Relaxed structures: MgSe/MgS on Zn0.5Mg0.5Se(001)

Each layer is strained to the substrate's lattice, and an alloy is one quasirandom cell.

Bulk MgS, strained in its (001) plane (MgS), relaxed in r2SCAN+rVV10:
{"group": "Imm2", "cell": {"a": 4.095, "b": 4.095, "c": 5.452}, "sites": [["Mg", "2b", 0, 0.5, 0.1249], ["S", "2a", 0, 0, 0.8751]]}

A superlattice of the two layers (12 Mg, 6 S and 6 Se atoms), relaxed in r2SCAN:
24
Lattice="4.0949 0 0 0 4.0949 0 0 0 34.6881" pbc="T T T"
Mg 0 0 0.718
Se 2.047 0 2.244
Mg 2.047 2.047 3.774
Se 0 2.047 5.306
Mg 0 0 6.837
Se 2.047 0 8.368
Mg 2.047 2.047 9.898
Se 0 2.047 11.427
Mg 0 0 12.955
Se 2.047 0 14.484
Mg 2.047 2.047 16.011
Se 0 2.047 17.537
Mg 0 0 19.06
S 2.047 0 20.427
Mg 2.047 2.047 21.787
S 0 2.047 23.144
Mg 0 0 24.503
S 2.047 0 25.862
Mg 2.047 2.047 27.223
S 0 2.047 28.583
Mg 0 0 29.945
S 2.047 0 31.307
Mg 2.047 2.047 32.669
S 0 2.047 34.035
